Relaxed point defects in Zr3PbO (Cmcm)

Each is one defect in a periodic cell, named by the atoms that it adds and removes. Nearby atoms may have rearranged, and its site needn't be the most stable one. Unless it was free, the lattice is the bulk crystal's, which may come from another functional.

One Zr vacancy (O12Pb12Zr35), relaxed in r2SCAN:
59
Lattice="-10.7496 0 0 5.3748 5.7615 9.0401 0 23.0459 18.0802" pbc="T T T"
Zr -7.213 4.331 4.161
Zr -3.537 4.331 4.161
Zr 0 4.37 4.229
Zr -5.375 5.301 6.76
Zr -1.795 5.269 6.77
Zr 1.795 5.269 6.77
Pb -8.969 8.623 6.8
Pb -1.781 8.623 6.8
Pb -5.375 8.679 6.906
Zr -3.546 7.131 8.685
Zr 3.546 7.131 8.685
Zr 0 7.176 8.74
O -5.375 5.76 9.012
Zr -8.983 10.144 9.36
Zr -1.767 10.144 9.36
Pb -3.728 8.761 11.152
Pb 3.728 8.761 11.152
Zr -7.162 11.973 11.233
Zr -3.587 11.973 11.233
Pb 0 8.684 11.292
Zr 0 12.035 11.32
Zr 0 15.841 13.246
Zr -7.161 15.882 13.26
Zr -3.588 15.882 13.26
O 0 11.515 13.551
O -3.576 11.553 13.553
O 3.576 11.553 13.553
O -8.956 17.296 13.588
O -1.794 17.296 13.588
Zr -5.375 12.963 13.858
Zr -1.772 12.971 13.919
Zr 1.772 12.971 13.919
Zr -5.375 16.843 15.796
Zr -1.827 16.808 15.828
Zr 1.827 16.808 15.828
Pb -8.984 20.123 15.828
Pb -1.766 20.123 15.828
Zr -7.119 18.757 17.749
Zr -3.631 18.757 17.749
Zr 0 18.526 17.751
O -1.879 17.339 18.028
O 1.879 17.339 18.028
O -5.375 17.31 18.094
O -7.164 23.028 18.093
O -3.586 23.028 18.093
Zr -8.964 21.619 18.411
Zr -5.375 21.619 18.411
Zr -1.786 21.619 18.411
Pb 0 20.169 20.31
Zr 0 23.504 20.326
Pb -3.563 20.201 20.36
Pb 3.563 20.201 20.36
Zr -7.175 23.556 20.359
Zr -3.575 23.556 20.359
O 0 23.084 22.588
Zr -5.375 24.465 22.912
Zr -1.791 24.529 22.868
Zr 1.791 24.529 22.868
Pb 0 25.907 24.834

One Pb vacancy (O12Pb11Zr36), relaxed in r2SCAN:
59
Lattice="-10.7496 0 0 5.3748 5.7615 9.0401 0 23.0459 18.0802" pbc="T T T"
O 0 0.032 0.037
Zr 0 4.331 4.144
Zr -7.15 4.337 4.229
Zr -3.6 4.337 4.229
O -8.968 5.748 4.583
O -1.782 5.748 4.583
Zr -5.375 5.303 6.792
Zr -1.776 5.251 6.826
Zr 1.776 5.251 6.826
Pb -5.375 8.605 6.784
Zr -3.555 7.132 8.725
Zr 3.554 7.132 8.725
Zr 0 7.237 8.684
Zr -8.997 10.135 9.331
Zr -1.753 10.135 9.331
Zr -5.375 10.098 9.375
Pb 0 8.69 11.298
Pb -3.514 8.751 11.282
Pb 3.513 8.751 11.282
Zr -7.118 12.027 11.299
Zr -3.632 12.027 11.299
Zr 0 12.031 11.312
Pb -8.929 14.413 11.307
Pb -1.821 14.413 11.307
Zr -6.942 15.712 12.977
Zr -3.808 15.712 12.977
Zr 0 15.892 13.204
O 0 11.536 13.57
Zr -1.822 12.953 13.886
Zr 1.822 12.953 13.886
Zr -5.375 12.929 13.96
Zr -5.375 16.84 15.667
Pb -3.573 14.414 15.797
Pb 3.573 14.414 15.797
Zr -1.785 16.807 15.778
Zr 1.785 16.807 15.778
Pb -5.375 20.091 15.785
Pb -8.967 20.19 15.896
Pb -1.783 20.19 15.896
Zr -3.571 18.718 17.753
Zr 0 18.73 17.771
Zr 3.571 18.718 17.753
O -5.375 17.314 18.037
O -1.779 17.28 18.018
O 1.778 17.28 18.018
O -7.15 23.043 18.091
O -3.6 23.043 18.091
Zr -5.375 21.625 18.428
Zr -1.527 21.475 18.679
Zr 1.527 21.475 18.679
Zr -7.162 23.515 20.333
Zr -3.588 23.515 20.333
O 0 21.628 20.411
Zr 0 23.778 20.405
O -3.619 23.041 22.568
O 3.618 23.041 22.568
Zr -1.93 24.486 22.949
Zr 1.93 24.486 22.949
Zr -5.375 24.555 22.984

One O vacancy (O11Pb12Zr36), relaxed in r2SCAN:
59
Lattice="-10.7496 0 0 5.3748 5.7615 9.0401 0 23.0459 18.0802" pbc="T T T"
O -7.146 0 0
O -3.604 0 0
Zr -7.136 4.348 4.207
Zr -3.614 4.348 4.207
Zr 0 4.337 4.208
O -8.946 5.761 4.524
O -1.803 5.761 4.524
O -5.375 5.764 4.596
Zr -1.781 5.278 6.775
Zr 1.781 5.278 6.775
Pb -5.375 8.592 6.837
Zr -5.375 5.317 6.973
Zr 0 7.2 8.682
Zr -3.448 7.252 8.682
Zr 3.448 7.252 8.682
O -7.193 11.523 9.04
O -3.557 11.523 9.04
O 0 11.523 9.04
Zr -8.956 10.066 9.357
Zr -5.375 10.118 9.433
Zr -1.794 10.066 9.357
Pb -3.585 8.673 11.32
Pb 0 8.672 11.298
Pb 3.585 8.673 11.32
Zr -7.168 12.022 11.306
Zr -3.582 12.022 11.306
Zr 0 11.967 11.294
Pb -8.991 14.401 11.346
Pb -1.758 14.401 11.346
Zr -7.148 15.859 13.202
Zr -3.601 15.859 13.202
Zr 0 15.852 13.276
Zr -5.375 12.956 13.844
Zr -1.773 12.948 13.919
Zr 1.773 12.948 13.919
Pb -3.616 14.407 15.775
Pb 3.616 14.407 15.775
Zr -5.375 16.84 15.827
Zr -1.793 16.786 15.815
Zr 1.793 16.786 15.815
Pb -8.96 20.134 15.801
Pb -5.375 20.135 15.822
Pb -1.79 20.134 15.801
Zr 0 18.689 17.687
Zr -3.581 18.742 17.764
Zr 3.581 18.742 17.764
Zr -8.823 21.556 18.438
Zr -5.375 21.608 18.438
Zr -1.927 21.556 18.438
Zr 0 23.49 20.148
Pb 0 20.215 20.283
Zr -7.156 23.529 20.345
Zr -3.594 23.529 20.345
O 0 23.043 22.524
O -3.571 23.046 22.597
O 3.571 23.046 22.597
Zr -5.375 24.47 22.912
Zr -1.761 24.459 22.913
Zr 1.761 24.459 22.913
